Relaxed structures: Zn0.0625Cd0.9375Te/Hg0.375Cd0.3125Mg0.3125Te on CdTe(001)

Each layer is strained to the substrate's lattice, and an alloy is one quasirandom cell.

Bulk Hg0.375Cd0.3125Mg0.3125Te, strained in its (001) plane (5 Cd, 6 Hg, 5 Mg and 16 Te atoms), relaxed in r2SCAN+rVV10:
32
Lattice="9.232 0 0 0 9.232 0 0 0 12.9538" pbc="T T T"
Mg 4.614 0.003 0.803
Cd 0.002 4.62 0.815
Cd 4.605 4.635 0.798
Hg 0.011 9.223 0.815
Te 2.308 4.643 2.448
Te 6.915 4.627 2.426
Te 2.347 9.199 2.432
Te 6.897 9.226 2.411
Hg 2.323 2.299 4.049
Hg 6.916 2.305 4.052
Mg 2.313 6.925 4.055
Cd 6.898 6.932 4.067
Te 0.016 6.91 5.634
Te 0.004 2.308 5.672
Te 4.619 2.307 5.723
Te 4.577 6.925 5.695
Cd 0.011 4.621 7.301
Mg 4.614 4.62 7.279
Hg 0.013 9.219 7.289
Mg 4.614 9.228 7.279
Te 2.341 4.649 8.903
Te 6.9 4.623 8.88
Te 2.345 9.2 8.906
Te 6.901 9.223 8.881
Hg 2.317 2.307 10.512
Hg 6.92 2.305 10.517
Mg 2.308 6.923 10.524
Cd 6.912 6.923 10.529
Te 0.003 2.309 12.142
Te 0.018 6.912 12.112
Te 4.584 6.962 12.14
Te 4.618 2.296 12.174

A superlattice of the two layers (30 Cd, 9 Hg, 7 Mg, 48 Te and 2 Zn atoms), relaxed in r2SCAN:
96
Lattice="9.232 0 0 0 9.232 0 0 0 38.8132" pbc="T T T"
Cd 0.001 4.625 0.755
Cd 4.615 4.627 0.777
Zn 0.002 9.225 0.797
Cd 4.615 9.223 0.789
Te 2.203 0.001 2.308
Te 7.029 9.229 2.301
Te 2.303 4.617 2.394
Te 6.928 4.62 2.388
Cd 2.29 2.285 3.987
Cd 6.941 2.283 3.978
Cd 2.29 6.949 3.988
Cd 6.942 6.949 3.987
Te 4.618 2.303 5.602
Te 9.229 2.31 5.636
Te -0.001 6.924 5.639
Te 4.616 6.932 5.605
Cd 4.617 0.002 7.245
Cd -0.001 0.002 7.259
Cd -0.001 4.616 7.269
Cd 4.616 4.616 7.255
Te 2.31 0.001 8.877
Te 6.922 0.001 8.878
Te 2.302 4.617 8.907
Te 6.929 4.617 8.908
Cd 2.281 2.293 10.529
Cd 6.951 2.293 10.529
Cd 2.281 6.942 10.529
Cd 6.951 6.942 10.53
Te 4.616 2.31 12.118
Te 4.616 6.925 12.119
Te 0 2.208 12.21
Te 0 7.029 12.211
Cd 4.617 0.002 13.744
Zn 9.231 0.004 13.721
Cd 0 4.618 13.729
Cd 4.618 4.616 13.74
Te 2.197 0.003 15.243
Te 7.035 0.005 15.247
Te 2.307 4.617 15.358
Te 6.926 4.616 15.361
Cd 2.292 2.274 16.938
Cd 6.941 2.274 16.946
Cd 2.294 6.962 16.933
Cd 6.938 6.963 16.935
Te 0.004 2.305 18.596
Te 4.613 2.266 18.561
Te 0.001 6.918 18.583
Te 4.615 6.984 18.557
Cd 4.605 4.624 20.142
Mg 4.609 0.013 20.187
Cd 0.005 4.613 20.222
Hg 0.009 9.225 20.232
Te 2.328 4.649 21.829
Te 6.899 4.622 21.806
Te 2.357 9.198 21.828
Te 6.879 9.228 21.805
Hg 2.33 2.304 23.438
Hg 6.908 2.306 23.446
Mg 2.322 6.926 23.444
Cd 6.893 6.928 23.452
Te 0.02 6.907 25.012
Te 0.006 2.307 25.058
Te 4.616 2.31 25.125
Te 4.575 6.923 25.085
Cd 0.008 4.622 26.687
Mg 4.606 4.626 26.665
Hg 0.015 9.213 26.677
Mg 4.609 9.223 26.66
Te 6.89 4.622 28.259
Te 2.342 4.651 28.288
Te 2.351 9.193 28.296
Te 6.892 9.22 28.263
Hg 2.326 2.307 29.899
Hg 6.911 2.305 29.902
Mg 2.317 6.917 29.911
Cd 6.905 6.918 29.913
Te 0.004 2.311 31.517
Te 0.022 6.901 31.48
Te 4.581 6.946 31.541
Te 4.617 2.303 31.58
Hg 0.014 9.216 33.129
Mg 4.611 9.228 33.137
Cd 0.006 4.618 33.152
Cd 4.604 4.634 33.188
Te 6.904 9.219 34.721
Te 2.283 4.645 34.827
Te 6.943 4.626 34.796
Te 2.341 9.19 34.753
Hg 2.277 2.273 36.395
Hg 6.96 2.277 36.39
Mg 2.27 6.949 36.407
Cd 6.953 6.953 36.414
Te 4.62 2.305 37.991
Te 4.582 6.929 37.956
Te -0.001 2.189 38.087
Te 0.024 7.043 38.063
